Relaxed structures: P21/m TaS3(10-2) on Pa-3 PdSb2(100)

2 cells of TaS3(10-2) on 3 of PdSb2(100), with [010] along [010]; the film is strained by −3.0% and −4.0% in the plane and +2.7% along its normal. The learned potential PET-MAD placed the film on the substrate, for up to three pairs of terminations. DFT then relaxed up to 6 Å on each side of the interface, with the rest of the substrate held and the rest of the film rigid, and the same atoms of each slab alone.

The interface (24 Pd, 72 S, 48 Sb and 24 Ta atoms), relaxed in r2SCAN+rVV10:
168
Lattice="6.4948 0 0 0 19.4844 0 0 0 40.32" pbc="T T F"
Sb 5.55 1.539 6.758
Sb 4.185 4.782 6.754
Sb 5.55 8.034 6.758
Sb 4.185 11.276 6.754
Sb 5.55 14.528 6.758
Sb 4.185 17.771 6.754
Pd 3.288 0.562 7.72
Pd 6.447 3.813 7.726
Pd 3.288 7.057 7.72
Pd 6.447 10.308 7.726
Pd 3.288 13.552 7.72
Pd 6.447 16.803 7.726
Sb 2.402 2.986 8.127
Sb 0.84 6.236 8.126
Sb 2.402 9.48 8.127
Sb 0.84 12.731 8.126
Sb 2.402 15.975 8.127
Sb 0.84 19.226 8.126
Sb 5.604 2.385 9.832
Sb 4.138 5.631 9.827
Sb 5.604 8.88 9.832
Sb 4.138 12.126 9.827
Sb 5.604 15.375 9.832
Sb 4.138 18.621 9.827
Pd 0.025 0.019 10.672
Pd 3.223 3.265 10.671
Pd 0.025 6.514 10.672
Pd 3.223 9.76 10.671
Pd 0.025 13.009 10.672
Pd 3.223 16.254 10.671
Sb 2.426 0.821 11.467
Sb 0.821 4.068 11.467
Sb 2.426 7.316 11.467
Sb 0.821 10.563 11.467
Sb 2.426 13.811 11.467
Sb 0.821 17.058 11.467
Sb 4.1 10.587 13.047
Sb 5.676 0.765 13.1
Sb 4.067 3.993 13.114
Sb 5.685 7.274 13.104
Sb 5.689 13.773 13.119
Sb 4.04 17.009 13.091
Pd 6.486 9.728 13.845
Pd 6.491 3.188 13.898
Pd 3.286 6.435 13.91
Pd 3.26 12.987 13.917
Pd 6.454 16.204 13.882
Pd 3.256 19.427 13.88
Sb 2.414 8.879 14.485
Sb 2.411 2.312 14.695
Sb 0.852 5.581 14.677
Sb 2.387 15.386 14.685
Sb 0.831 18.585 14.671
Sb 0.843 12.119 14.761
Sb 4.212 5.645 16.334
Sb 5.742 9.063 16.303
Sb 5.75 2.52 16.412
Sb 4.133 12.286 16.363
Sb 5.644 15.51 16.377
Sb 3.985 18.784 16.422
Pd 3.285 9.877 16.798
Pd 6.47 0.096 17.004
Pd 3.263 3.299 16.979
Pd 0.043 6.616 17.028
Pd 3.229 16.372 17.103
Pd 0.029 13.08 17.157
Sb 2.43 7.509 17.348
Sb 1.008 10.726 17.826
Sb 2.425 14.007 17.802
Sb 0.826 17.247 17.83
Sb 2.257 1.06 17.915
Sb 0.981 4.277 17.871
S 6.145 8.006 19.572
S 2.888 8.281 19.737
S 6.125 13.283 19.777
S 2.871 13.168 20.119
S 6.283 16.54 20.078
S 2.894 5.743 20.595
S 6.142 5.793 20.553
S 2.966 16.516 20.699
Ta 1.156 14.749 21.019
Ta 4.677 14.726 21.002
S 4.543 10.167 21.346
Ta 1.241 7.542 21.409
Ta 4.546 7.537 21.408
S 1.236 10.172 21.362
S 2.9 3.761 21.517
S 6.151 3.724 21.565
S 2.901 15.589 22.584
S 6.116 15.311 22.788
S 2.901 1.401 22.902
S 6.149 1.373 22.94
S 1.267 12.846 22.922
S 4.497 12.841 22.886
Ta 2.887 10.971 23.035
S 2.896 8.332 23.137
Ta 6.137 11.018 23.062
S 6.138 8.345 23.15
S 1.272 5.819 23.298
S 4.53 5.82 23.296
Ta 1.27 3.223 23.417
Ta 4.533 3.222 23.416
S 1.264 18.21 23.427
S 4.537 18.212 23.428
S 1.274 10.521 24.825
S 4.508 10.527 24.819
Ta 2.9 6.586 25.007
Ta 6.149 6.58 25.012
Ta 2.9 19.284 24.969
Ta 6.148 19.285 24.984
S 6.149 4.043 25.099
S 2.903 4.053 25.084
S 1.278 17.423 25.342
S 4.523 17.424 25.342
S 1.28 1.544 25.588
S 4.52 1.543 25.588
S 1.278 8.146 26.072
S 4.525 8.146 26.072
S 2.899 14.71 26.37
S 6.146 14.71 26.37
S 1.278 6.133 26.836
S 4.526 6.133 26.836
S 2.902 12.703 27.132
S 6.149 12.703 27.132
S 2.897 19.307 27.587
S 6.145 19.307 27.587
S 2.896 3.415 27.859
S 6.143 3.415 27.859
Ta 1.273 1.552 28.199
Ta 4.52 1.552 28.199
Ta 1.276 14.241 28.235
Ta 4.524 14.241 28.235
S 1.275 16.767 28.226
S 4.522 16.767 28.226
S 2.898 10.175 28.294
S 6.146 10.175 28.294
S 2.897 2.568 29.765
S 6.144 2.568 29.765
Ta 2.898 17.608 29.932
Ta 6.145 17.608 29.932
Ta 1.278 9.688 30.029
Ta 4.525 9.688 30.029
S 1.278 12.351 29.995
S 4.526 12.351 29.995
S 2.9 14.899 29.989
S 6.148 14.899 29.989
S 2.901 7.803 30.098
S 6.149 7.803 30.098
S 1.274 19.474 30.238
S 4.522 19.474 30.238
S 1.273 5.242 30.655
S 4.52 5.242 30.655
Ta 2.9 13.009 31.746
Ta 6.148 13.009 31.746
S 1.274 17.018 31.66
S 4.521 17.018 31.66
S 2.899 10.438 31.763
S 6.146 10.438 31.763
Ta 2.898 6.371 32.192
Ta 6.146 6.371 32.192
S 1.274 4.468 32.567
S 4.522 4.468 32.567
S 1.277 14.534 32.89
S 4.524 14.534 32.89
S 1.276 7.715 33.28
S 4.523 7.715 33.28
S 1.277 12.528 33.575
S 4.524 12.528 33.575

The strained slab of P21/m TaS3(10-2) alone (72 S and 24 Ta atoms), relaxed in r2SCAN+rVV10:
96
Lattice="6.4948 0 0 0 19.4844 0 0 0 28" pbc="T T F"
S 2.914 8.234 7.014
S 6.162 8.234 7.014
S 2.914 12.986 7.351
S 6.162 12.986 7.351
S 2.914 6.234 7.724
S 6.162 6.234 7.724
S 2.915 16.282 8.007
S 6.163 16.282 8.007
Ta 1.291 14.375 8.421
Ta 4.539 14.375 8.421
Ta 1.291 7.772 8.849
Ta 4.538 7.772 8.849
S 1.291 10.332 8.794
S 4.538 10.332 8.794
S 2.914 3.796 8.978
S 6.161 3.796 8.978
S 2.914 15.553 9.925
S 6.162 15.553 9.925
S 2.913 1.333 10.369
S 6.16 1.333 10.369
Ta 2.915 11.105 10.496
Ta 6.162 11.105 10.496
S 1.291 12.991 10.531
S 4.539 12.991 10.531
S 1.291 5.896 10.629
S 4.538 5.896 10.629
S 2.914 8.451 10.597
S 6.162 8.451 10.597
Ta 1.29 3.199 10.707
Ta 4.537 3.199 10.707
S 1.288 18.207 10.848
S 4.536 18.207 10.848
S 1.291 10.594 12.248
S 4.538 10.594 12.248
S 2.914 4.046 12.414
S 6.161 4.046 12.414
Ta 2.915 6.58 12.379
Ta 6.162 6.58 12.379
Ta 2.912 19.267 12.401
Ta 6.16 19.267 12.401
S 1.289 17.395 12.753
S 4.536 17.395 12.753
S 1.288 1.53 13.001
S 4.536 1.53 13.001
S 1.291 8.123 13.473
S 4.539 8.123 13.473
S 2.912 14.687 13.771
S 6.159 14.687 13.771
S 1.291 6.109 14.236
S 4.539 6.109 14.236
S 2.915 12.68 14.533
S 6.162 12.68 14.533
S 2.911 19.284 14.988
S 6.158 19.284 14.988
S 2.909 3.392 15.259
S 6.156 3.392 15.259
Ta 1.286 1.529 15.599
Ta 4.534 1.529 15.599
Ta 1.289 14.218 15.636
Ta 4.537 14.218 15.636
S 1.288 16.744 15.627
S 4.536 16.744 15.627
S 2.912 10.152 15.694
S 6.159 10.152 15.694
S 2.91 2.545 17.166
S 6.157 2.545 17.166
Ta 2.911 17.585 17.333
Ta 6.158 17.585 17.333
Ta 1.291 9.665 17.43
Ta 4.538 9.665 17.43
S 1.291 12.328 17.395
S 4.539 12.328 17.395
S 2.914 14.876 17.389
S 6.161 14.876 17.389
S 2.915 7.78 17.499
S 6.162 7.78 17.499
S 1.288 19.451 17.638
S 4.535 19.451 17.638
S 1.286 5.219 18.056
S 4.534 5.219 18.056
Ta 2.914 12.986 19.146
Ta 6.161 12.986 19.146
S 1.287 16.995 19.06
S 4.535 16.995 19.06
S 2.912 10.415 19.163
S 6.159 10.415 19.163
Ta 2.912 6.348 19.593
Ta 6.159 6.348 19.593
S 1.288 4.445 19.967
S 4.535 4.445 19.967
S 1.29 14.511 20.291
S 4.538 14.511 20.291
S 1.289 7.692 20.681
S 4.536 7.692 20.681
S 1.29 12.505 20.975
S 4.537 12.505 20.975

The interface (24 Pd, 72 S, 48 Sb and 24 Ta atoms), relaxed in r2SCAN+rVV10:
168
Lattice="6.4948 0 0 0 19.4844 0 0 0 43.2" pbc="T T F"
Sb 5.55 1.539 6.941
Sb 4.185 4.782 6.937
Sb 5.55 8.034 6.941
Sb 4.185 11.276 6.937
Sb 5.55 14.528 6.941
Sb 4.185 17.771 6.937
Pd 3.288 0.562 7.903
Pd 6.447 3.813 7.909
Pd 3.288 7.057 7.903
Pd 6.447 10.308 7.909
Pd 3.288 13.552 7.903
Pd 6.447 16.803 7.909
Sb 2.402 2.986 8.31
Sb 0.84 6.236 8.309
Sb 2.402 9.48 8.31
Sb 0.84 12.731 8.309
Sb 2.402 15.975 8.31
Sb 0.84 19.226 8.309
Sb 5.604 2.385 10.015
Sb 4.138 5.631 10.01
Sb 5.604 8.88 10.015
Sb 4.138 12.126 10.01
Sb 5.604 15.375 10.015
Sb 4.138 18.621 10.01
Pd 0.025 0.019 10.855
Pd 3.223 3.265 10.854
Pd 0.025 6.514 10.855
Pd 3.223 9.76 10.854
Pd 0.025 13.009 10.855
Pd 3.223 16.254 10.854
Sb 2.426 0.821 11.65
Sb 0.821 4.068 11.65
Sb 2.426 7.316 11.65
Sb 0.821 10.563 11.65
Sb 2.426 13.811 11.65
Sb 0.821 17.058 11.65
Sb 5.652 0.822 13.247
Sb 4.044 4.022 13.307
Sb 5.668 7.266 13.297
Sb 4.036 10.521 13.319
Sb 5.666 13.744 13.303
Sb 4.056 17.019 13.263
Pd 6.465 16.197 14.042
Pd 3.266 19.451 14.04
Pd 6.473 3.216 14.068
Pd 3.246 6.455 14.077
Pd 6.459 9.706 14.075
Pd 3.237 12.969 14.116
Sb 0.837 18.626 14.709
Sb 2.389 2.333 14.888
Sb 0.823 5.58 14.884
Sb 2.378 8.821 14.887
Sb 0.817 12.07 14.908
Sb 2.415 15.38 14.869
Sb 5.63 15.548 16.482
Sb 5.707 2.707 16.6
Sb 4.002 5.935 16.605
Sb 5.673 9.167 16.592
Sb 4.002 12.366 16.628
Sb 4.035 18.905 16.561
Pd 6.469 0.284 17.104
Pd 3.239 3.482 17.12
Pd 6.473 6.726 17.111
Pd 3.196 9.95 17.13
Pd 6.447 13.168 17.171
Pd 3.252 16.409 17.216
Sb 0.893 17.432 17.581
Sb 2.287 1.204 18.004
Sb 0.968 4.478 18.019
Sb 2.251 7.699 18.033
Sb 0.905 10.913 18.071
Sb 2.227 14.075 18.077
S 3.714 16.655 19.678
S 0.675 16.383 19.83
S 2.195 13.37 20.818
S 0.529 19.127 20.878
S 3.826 19.196 20.903
S 5.376 14.546 21.023
S 2.162 2.408 21.265
S 5.408 2.409 21.262
Ta 5.4 17.237 21.367
Ta 2.221 17.379 21.405
Ta 0.67 13.821 22.613
Ta 3.651 13.819 22.64
S 5.408 11.927 22.699
Ta 0.532 1.308 22.826
Ta 3.788 1.329 22.845
S 0.557 16.287 22.986
S 3.785 16.294 22.991
S 2.147 3.18 23.207
S 5.414 3.196 23.178
S 5.403 19.038 23.5
S 2.163 19.063 23.516
S 2.15 12.192 23.9
S 0.528 5.968 24.27
S 3.774 5.965 24.27
S 5.415 13.17 24.344
S 2.144 14.103 24.599
S 0.528 7.984 25.023
S 3.775 7.983 25.022
S 0.526 1.355 25.45
S 3.78 1.36 25.464
S 0.531 17.23 25.791
S 3.774 17.232 25.796
S 2.15 3.884 26.082
S 5.399 3.884 26.077
Ta 2.152 6.42 26.111
Ta 5.399 6.42 26.11
Ta 2.152 19.118 26.105
Ta 5.4 19.115 26.101
S 0.523 10.278 26.249
S 3.78 10.278 26.248
S 0.529 12.699 27.626
S 3.776 12.699 27.626
S 0.526 18.117 27.677
S 3.773 18.117 27.677
Ta 0.526 3.064 27.792
Ta 3.774 3.064 27.792
S 0.53 5.709 27.862
S 3.777 5.709 27.862
S 2.155 8.211 27.928
S 5.402 8.211 27.928
Ta 2.152 10.855 27.993
Ta 5.399 10.855 27.993
S 2.15 15.291 28.107
S 5.397 15.291 28.107
S 2.151 1.224 28.157
S 5.399 1.224 28.157
S 2.15 3.642 29.535
S 5.397 3.642 29.535
Ta 0.529 7.495 29.669
Ta 3.777 7.495 29.669
S 0.527 10.031 29.699
S 3.775 10.031 29.699
Ta 0.527 14.28 29.678
Ta 3.774 14.28 29.678
S 2.151 16.145 30.011
S 5.398 16.145 30.011
S 2.152 12.557 30.306
S 5.399 12.557 30.306
S 2.154 5.933 30.762
S 5.401 5.933 30.762
S 0.519 19.143 31.15
S 3.767 19.143 31.15
S 2.153 7.953 31.507
S 5.4 7.953 31.507
S 0.522 1.604 31.818
S 3.769 1.604 31.818
S 0.526 14.354 32.271
S 3.774 14.354 32.271
S 0.524 10.751 32.566
S 3.772 10.751 32.566
Ta 2.149 12.624 32.918
Ta 5.397 12.624 32.918
Ta 2.146 0.104 33.035
Ta 5.393 0.104 33.035
S 2.152 17.079 33.022
S 5.399 17.079 33.022
S 0.525 11.53 34.481
S 3.773 11.53 34.481
Ta 0.529 16.112 34.683
Ta 3.777 16.112 34.683
S 0.524 0.127 34.767
S 3.771 0.127 34.767
S 2.152 14.237 34.945
S 5.399 14.237 34.945
S 2.146 16.913 36.263
S 5.394 16.913 36.263

The strained slab of P21/m TaS3(10-2) alone (72 S and 24 Ta atoms), relaxed in r2SCAN+rVV10:
96
Lattice="6.4948 0 0 0 19.4844 0 0 0 30.24" pbc="T T F"
S 0.436 16.564 6.852
S 3.823 16.564 6.852
S 0.532 19.16 8.136
S 3.727 19.16 8.136
S 5.377 13.612 8.229
S 2.13 14.457 8.269
S 5.377 2.356 8.541
Ta 2.13 17.222 8.451
Ta 5.377 17.345 8.48
S 2.13 2.388 8.553
Ta 0.459 13.886 9.981
Ta 3.8 13.886 9.981
Ta 0.51 1.298 10.116
Ta 3.749 1.298 10.116
S 0.509 16.357 10.172
S 3.75 16.357 10.172
S 2.13 12.006 10.328
S 5.377 3.178 10.439
S 2.13 3.177 10.465
S 2.13 19.038 10.777
S 5.377 19.047 10.768
S 5.377 12.341 11.268
S 0.508 5.967 11.536
S 3.756 5.967 11.536
S 2.13 13.441 11.824
S 5.377 14.284 11.876
S 0.509 7.98 12.286
S 3.756 7.98 12.286
S 0.504 1.363 12.73
S 3.755 1.363 12.73
S 0.507 17.241 13.053
S 3.752 17.241 13.053
S 2.13 3.885 13.345
S 5.378 3.885 13.343
Ta 2.132 6.42 13.377
Ta 5.38 6.42 13.377
Ta 2.13 19.124 13.367
Ta 5.377 19.121 13.366
S 0.513 10.28 13.514
S 3.75 10.28 13.514
S 0.508 12.701 14.892
S 3.755 12.701 14.892
S 0.505 18.119 14.943
S 3.753 18.119 14.943
Ta 0.505 3.066 15.058
Ta 3.753 3.066 15.058
S 0.509 5.711 15.128
S 3.756 5.711 15.128
S 2.134 8.213 15.194
S 5.381 8.213 15.194
Ta 2.131 10.857 15.259
Ta 5.379 10.857 15.259
S 2.131 1.226 15.423
S 5.378 1.226 15.423
S 2.129 15.293 15.373
S 5.377 15.293 15.373
S 2.129 3.644 16.801
S 5.376 3.644 16.801
Ta 0.509 7.497 16.935
Ta 3.756 7.497 16.935
Ta 0.506 14.282 16.945
Ta 3.754 14.282 16.945
S 0.507 10.033 16.965
S 3.754 10.033 16.965
S 2.13 16.147 17.277
S 5.377 16.147 17.277
S 2.131 12.559 17.572
S 5.378 12.559 17.572
S 2.133 5.935 18.028
S 5.38 5.935 18.028
S 0.498 19.145 18.416
S 3.746 19.145 18.416
S 2.132 7.956 18.773
S 5.379 7.956 18.773
S 0.501 1.606 19.084
S 3.748 1.606 19.084
S 0.505 14.356 19.537
S 3.753 14.356 19.537
S 0.503 10.754 19.832
S 3.751 10.754 19.832
Ta 2.128 12.626 20.184
Ta 5.376 12.626 20.184
Ta 2.125 0.106 20.301
Ta 5.373 0.106 20.301
S 2.131 17.081 20.288
S 5.378 17.081 20.288
S 0.505 11.533 21.747
S 3.752 11.533 21.747
Ta 0.509 16.114 21.949
Ta 3.756 16.114 21.949
S 0.503 0.13 22.033
S 3.75 0.13 22.033
S 2.131 14.239 22.211
S 5.378 14.239 22.211
S 2.125 16.916 23.529
S 5.373 16.916 23.529
